Relaxed structures: Pmmn Cu3Al(001) on Fm-3m Cu(100)

3 cells of Cu3Al(001) on 10 of Cu(100), with [010] along [011]; the film is strained by +0.8% and −0.9% in the plane and +0.3% along its normal. The learned potential PET-MAD placed the film on the substrate, for up to three pairs of terminations. DFT then relaxed up to 6 Å on each side of the interface, with the rest of the substrate held and the rest of the film rigid, and the same atoms of each slab alone.

The interface (18 Al and 124 Cu atoms), relaxed in r2SCAN+rVV10:
142
Lattice="5.0479 0 0 0 12.6197 0 0 0 38.4" pbc="T T F"
Cu 0 2.523 7.206
Cu 2.524 2.523 7.206
Cu 0 5.047 7.206
Cu 2.524 5.047 7.206
Cu 0 7.571 7.206
Cu 2.524 7.571 7.206
Cu 0 10.095 7.206
Cu 2.524 10.095 7.206
Cu 0 12.618 7.206
Cu 2.524 12.618 7.206
Cu 1.261 1.261 8.924
Cu 3.785 1.261 8.924
Cu 1.261 3.784 8.924
Cu 3.785 3.784 8.924
Cu 1.261 6.308 8.924
Cu 3.785 6.308 8.924
Cu 1.261 8.832 8.924
Cu 3.785 8.832 8.924
Cu 1.261 11.356 8.924
Cu 3.785 11.356 8.924
Cu 0.001 0.001 10.702
Cu 2.525 0.001 10.702
Cu 0.001 2.525 10.702
Cu 2.525 2.525 10.702
Cu 0.001 5.049 10.702
Cu 2.525 5.049 10.702
Cu 0.001 7.573 10.702
Cu 2.525 7.573 10.702
Cu 0.001 10.097 10.702
Cu 2.525 10.097 10.702
Cu 1.262 1.262 12.456
Cu 3.786 1.262 12.456
Cu 1.262 3.786 12.456
Cu 3.786 3.786 12.456
Cu 1.262 6.31 12.456
Cu 3.786 6.31 12.456
Cu 1.262 8.834 12.456
Cu 3.786 8.834 12.456
Cu 1.262 11.358 12.456
Cu 3.786 11.358 12.456
Cu 0 2.532 14.201
Cu 2.524 2.533 14.202
Cu 0 5.041 14.201
Cu 2.524 5.04 14.203
Cu 0 7.595 14.232
Cu 2.524 7.594 14.231
Cu 0 10.095 14.243
Cu 2.524 10.095 14.241
Cu 0 12.598 14.232
Cu 2.524 12.599 14.231
Cu 1.261 1.291 15.942
Cu 3.79 1.291 15.942
Cu 1.261 6.285 15.941
Cu 3.79 6.285 15.941
Cu 1.258 3.786 15.988
Cu 3.789 3.786 15.988
Cu 1.261 11.326 16.045
Cu 3.786 11.326 16.045
Cu 1.26 8.865 16.05
Cu 3.786 8.865 16.051
Cu 0.003 0.08 17.675
Cu 2.526 0.087 17.671
Cu 0.003 7.489 17.685
Cu 2.526 7.483 17.679
Cu 0 2.518 17.78
Cu 2.524 2.523 17.763
Cu 0 5.056 17.772
Cu 2.524 5.053 17.756
Cu 2.517 10.099 17.952
Cu 5.04 10.101 17.971
Cu 1.267 3.804 19.528
Cu 3.786 3.804 19.528
Cu 1.265 8.184 19.594
Cu 3.79 8.184 19.594
Cu 1.265 12.069 19.605
Cu 3.79 12.07 19.605
Cu 0.004 5.984 20.138
Al 2.528 5.989 20.149
Cu 0.004 1.639 20.154
Al 2.528 1.633 20.163
Cu 0.006 10.124 20.429
Al 2.53 10.124 20.439
Al 0.003 3.815 21.695
Cu 2.527 3.814 21.72
Al 0.003 7.992 21.777
Cu 2.527 7.997 21.795
Cu 2.527 12.247 21.802
Al 0.003 12.252 21.786
Cu 1.264 1.728 22.475
Cu 3.79 1.728 22.475
Cu 1.264 5.9 22.469
Cu 3.79 5.9 22.47
Cu 1.262 10.122 22.586
Cu 3.794 10.122 22.586
Cu 1.269 3.814 23.942
Cu 3.785 3.814 23.942
Cu 1.269 8.003 23.983
Cu 3.785 8.003 23.983
Cu 1.27 12.244 23.986
Cu 3.784 12.244 23.987
Cu 0.003 1.711 24.747
Cu 0.003 5.918 24.747
Cu 0.003 10.124 24.747
Al 2.527 1.71 24.761
Al 2.527 5.917 24.761
Al 2.527 10.123 24.761
Al 0.004 3.812 26.203
Cu 2.527 3.813 26.216
Al 0.004 8.019 26.203
Cu 2.527 8.019 26.216
Al 0.004 12.226 26.203
Cu 2.527 12.226 26.216
Cu 1.263 1.709 26.959
Cu 3.793 1.708 26.959
Cu 1.263 5.915 26.959
Cu 3.793 5.915 26.959
Cu 1.263 10.122 26.959
Cu 3.793 10.122 26.959
Cu 1.26 3.812 28.435
Cu 3.8 3.811 28.435
Cu 1.26 8.018 28.435
Cu 3.8 8.018 28.435
Cu 1.26 12.225 28.435
Cu 3.8 12.225 28.435
Cu 0.005 1.707 29.133
Al 2.528 1.709 29.147
Cu 0.005 5.914 29.133
Al 2.528 5.915 29.147
Cu 0.005 10.12 29.133
Al 2.528 10.122 29.147
Cu 2.533 3.809 30.689
Cu 2.533 8.015 30.689
Cu 2.533 12.222 30.689
Al 0.009 3.81 30.776
Al 0.009 8.016 30.776
Al 0.009 12.223 30.776
Cu 1.279 1.705 31.298
Cu 3.787 1.705 31.296
Cu 1.279 5.911 31.298
Cu 3.787 5.911 31.296
Cu 1.279 10.118 31.298
Cu 3.787 10.118 31.296

The strained slab of Pmmn Cu3Al(001) alone (18 Al and 54 Cu atoms), relaxed in r2SCAN+rVV10:
72
Lattice="5.0479 0 0 0 12.6197 0 0 0 25.6" pbc="T T F"
Cu 1.254 3.816 6.956
Cu 3.804 3.816 6.955
Cu 1.254 8.023 6.956
Cu 3.804 8.023 6.955
Cu 1.254 12.23 6.956
Cu 3.804 12.23 6.955
Al 2.53 1.713 7.503
Al 2.53 5.92 7.503
Al 2.53 10.126 7.503
Cu 0.006 1.714 7.563
Cu 0.006 5.92 7.563
Cu 0.006 10.127 7.563
Al 0.004 3.818 9.088
Cu 2.528 3.818 9.118
Al 0.004 8.024 9.088
Cu 2.528 8.024 9.118
Al 0.004 12.231 9.088
Cu 2.528 12.231 9.118
Cu 1.267 1.715 9.834
Cu 3.79 1.715 9.834
Cu 1.267 5.921 9.834
Cu 3.79 5.921 9.834
Cu 1.267 10.128 9.834
Cu 3.79 10.128 9.834
Cu 1.27 3.819 11.296
Cu 3.786 3.819 11.297
Cu 1.27 8.025 11.296
Cu 3.786 8.025 11.297
Cu 1.27 12.232 11.296
Cu 3.786 12.232 11.297
Cu 0.004 1.716 12.064
Al 2.528 1.715 12.078
Cu 0.004 5.923 12.064
Al 2.528 5.922 12.078
Cu 0.004 10.129 12.064
Al 2.528 10.128 12.078
Al 0.005 3.818 13.521
Cu 2.528 3.818 13.533
Al 0.005 8.024 13.521
Cu 2.528 8.025 13.533
Al 0.005 12.231 13.521
Cu 2.528 12.231 13.533
Cu 1.264 1.714 14.276
Cu 3.794 1.714 14.276
Cu 1.264 5.921 14.276
Cu 3.794 5.92 14.276
Cu 1.264 10.127 14.276
Cu 3.794 10.127 14.276
Cu 1.261 3.817 15.752
Cu 3.801 3.816 15.752
Cu 1.261 8.023 15.752
Cu 3.801 8.023 15.752
Cu 1.261 12.23 15.752
Cu 3.801 12.23 15.752
Cu 0.006 1.712 16.45
Cu 0.006 5.919 16.45
Cu 0.006 10.126 16.45
Al 2.528 1.714 16.464
Al 2.528 5.92 16.464
Al 2.528 10.127 16.464
Cu 2.534 3.814 18.006
Cu 2.534 8.02 18.006
Cu 2.534 12.227 18.006
Al 0.01 3.815 18.093
Al 0.01 8.021 18.093
Al 0.01 12.228 18.093
Cu 1.279 1.71 18.615
Cu 3.788 1.71 18.612
Cu 1.279 5.917 18.615
Cu 3.788 5.917 18.612
Cu 1.279 10.123 18.615
Cu 3.788 10.123 18.612

The interface (18 Al and 124 Cu atoms), relaxed in r2SCAN+rVV10:
142
Lattice="5.0479 0 0 0 12.6197 0 0 0 38.4" pbc="T T F"
Cu 0 2.523 7.172
Cu 2.524 2.523 7.172
Cu 0 5.047 7.172
Cu 2.524 5.047 7.172
Cu 0 7.571 7.172
Cu 2.524 7.571 7.172
Cu 0 10.095 7.172
Cu 2.524 10.095 7.172
Cu 0 12.618 7.172
Cu 2.524 12.618 7.172
Cu 1.261 1.261 8.89
Cu 3.785 1.261 8.89
Cu 1.261 3.784 8.89
Cu 3.785 3.784 8.89
Cu 1.261 6.308 8.89
Cu 3.785 6.308 8.89
Cu 1.261 8.832 8.89
Cu 3.785 8.832 8.89
Cu 1.261 11.356 8.89
Cu 3.785 11.356 8.89
Cu 0.001 0.001 10.668
Cu 2.525 0.001 10.668
Cu 0.001 2.525 10.668
Cu 2.525 2.525 10.668
Cu 0.001 5.049 10.668
Cu 2.525 5.049 10.668
Cu 0.001 7.573 10.668
Cu 2.525 7.573 10.668
Cu 0.001 10.097 10.668
Cu 2.525 10.097 10.668
Cu 1.262 1.262 12.421
Cu 3.786 1.262 12.421
Cu 1.262 3.786 12.421
Cu 3.786 3.786 12.421
Cu 1.262 6.31 12.421
Cu 3.786 6.31 12.421
Cu 1.262 8.834 12.421
Cu 3.786 8.834 12.421
Cu 1.262 11.358 12.421
Cu 3.786 11.358 12.421
Cu 0 0.02 14.201
Cu 2.525 0.02 14.201
Cu 0 2.525 14.21
Cu 2.525 2.525 14.21
Cu 0.001 5.027 14.202
Cu 2.524 5.027 14.202
Cu 0 7.58 14.173
Cu 2.524 7.581 14.173
Cu 0 10.085 14.172
Cu 2.524 10.085 14.172
Cu 1.263 6.337 15.915
Cu 3.787 6.337 15.913
Cu 1.263 11.325 15.913
Cu 3.787 11.325 15.912
Cu 1.263 1.295 16.012
Cu 3.787 1.295 16.015
Cu 1.262 3.754 16.019
Cu 3.787 3.755 16.022
Cu 1.261 8.834 15.965
Cu 3.785 8.834 15.967
Cu 2.529 12.537 17.645
Cu 5.047 12.539 17.644
Cu 2.529 5.132 17.657
Cu 5.047 5.133 17.658
Cu 2.528 7.561 17.752
Cu 5.044 7.563 17.751
Cu 2.527 10.103 17.759
Cu 5.044 10.105 17.759
Cu 2.528 2.518 17.951
Cu 5.041 2.519 17.952
Al 1.263 8.818 19.549
Cu 3.787 8.818 19.517
Al 1.264 0.569 19.602
Cu 3.788 0.565 19.581
Al 1.264 4.424 19.597
Cu 3.788 4.426 19.574
Cu 2.533 6.627 20.119
Cu 5.043 6.627 20.118
Cu 2.534 10.995 20.134
Cu 5.044 10.995 20.136
Cu 2.536 2.498 20.434
Cu 5.042 2.498 20.435
Cu 2.533 8.809 21.692
Cu 5.042 8.809 21.692
Cu 2.533 0.371 21.771
Cu 5.043 0.371 21.771
Cu 2.533 4.63 21.765
Cu 5.043 4.63 21.765
Cu 1.264 6.72 22.416
Al 3.788 6.725 22.445
Cu 1.264 10.899 22.423
Al 3.788 10.894 22.451
Cu 1.264 2.501 22.555
Al 3.788 2.501 22.578
Al 1.263 8.809 23.925
Cu 3.788 8.809 23.949
Al 1.264 0.382 23.968
Cu 3.788 0.377 23.991
Al 1.264 4.619 23.965
Cu 3.788 4.625 23.988
Cu 0.004 2.502 24.745
Cu 2.523 2.499 24.745
Cu 0.004 6.708 24.745
Cu 2.523 6.705 24.745
Cu 0.004 10.915 24.745
Cu 2.523 10.912 24.745
Cu 0 0.395 26.185
Cu 2.529 0.399 26.185
Cu 0 4.602 26.185
Cu 2.529 4.606 26.185
Cu 0 8.809 26.185
Cu 2.529 8.812 26.185
Cu 1.264 2.5 26.932
Al 3.787 2.501 26.931
Cu 1.264 6.706 26.932
Al 3.787 6.707 26.931
Cu 1.264 10.913 26.932
Al 3.787 10.914 26.931
Al 1.265 0.396 28.407
Cu 3.789 0.395 28.429
Al 1.265 4.602 28.407
Cu 3.789 4.602 28.429
Al 1.265 8.809 28.407
Cu 3.789 8.808 28.429
Cu 0.004 2.497 29.127
Cu 2.526 2.498 29.127
Cu 0.004 6.704 29.127
Cu 2.526 6.705 29.127
Cu 0.004 10.911 29.127
Cu 2.526 10.911 29.127
Cu 0.01 0.394 30.668
Cu 2.527 0.395 30.666
Cu 0.01 4.601 30.668
Cu 2.527 4.601 30.666
Cu 0.01 8.807 30.668
Cu 2.527 8.808 30.666
Cu 1.267 2.497 31.279
Al 3.79 2.499 31.325
Cu 1.267 6.704 31.279
Al 3.79 6.705 31.325
Cu 1.267 10.91 31.279
Al 3.79 10.912 31.325

The strained slab of Pmmn Cu3Al(001) alone (18 Al and 54 Cu atoms), relaxed in r2SCAN+rVV10:
72
Lattice="5.0479 0 0 0 12.6197 0 0 0 25.6" pbc="T T F"
Al 1.265 0.395 6.912
Al 1.265 4.601 6.912
Al 1.265 8.808 6.912
Cu 3.789 0.395 6.963
Cu 3.789 4.601 6.963
Cu 3.789 8.808 6.963
Cu 0.007 2.498 7.561
Cu 2.524 2.498 7.561
Cu 0.007 6.705 7.561
Cu 2.524 6.705 7.561
Cu 0.007 10.911 7.561
Cu 2.524 10.911 7.561
Cu 0 0.395 9.103
Cu 2.528 0.395 9.103
Cu 0 4.602 9.103
Cu 2.528 4.602 9.103
Cu 0 8.809 9.103
Cu 2.528 8.808 9.103
Cu 1.264 2.499 9.811
Al 3.788 2.499 9.828
Cu 1.264 6.706 9.811
Al 3.788 6.705 9.828
Cu 1.264 10.912 9.811
Al 3.788 10.912 9.828
Al 1.264 0.396 11.305
Cu 3.788 0.396 11.308
Al 1.264 4.603 11.305
Cu 3.788 4.603 11.308
Al 1.264 8.809 11.305
Cu 3.788 8.809 11.308
Cu 0.005 2.501 12.08
Cu 2.523 2.498 12.079
Cu 0.005 6.708 12.08
Cu 2.523 6.705 12.079
Cu 0.005 10.914 12.08
Cu 2.523 10.912 12.079
Cu 0 0.395 13.519
Cu 2.529 0.399 13.519
Cu 0 4.602 13.519
Cu 2.529 4.606 13.519
Cu 0 8.808 13.519
Cu 2.529 8.812 13.519
Cu 1.264 2.5 14.267
Al 3.787 2.501 14.266
Cu 1.264 6.706 14.267
Al 3.787 6.707 14.266
Cu 1.264 10.913 14.267
Al 3.787 10.914 14.266
Al 1.265 0.396 15.741
Al 1.265 4.602 15.741
Al 1.265 8.809 15.741
Cu 3.789 0.395 15.763
Cu 3.789 4.601 15.763
Cu 3.789 8.808 15.763
Cu 0.004 2.497 16.462
Cu 2.526 2.498 16.462
Cu 0.004 6.704 16.462
Cu 2.526 6.705 16.462
Cu 0.004 10.91 16.462
Cu 2.526 10.911 16.462
Cu 0.01 0.394 18.003
Cu 2.527 0.395 18.001
Cu 0.01 4.6 18.003
Cu 2.527 4.601 18.001
Cu 0.01 8.807 18.003
Cu 2.527 8.808 18.001
Cu 1.267 2.497 18.613
Cu 1.267 6.704 18.613
Cu 1.267 10.91 18.613
Al 3.79 2.499 18.66
Al 3.79 6.705 18.66
Al 3.79 10.912 18.66
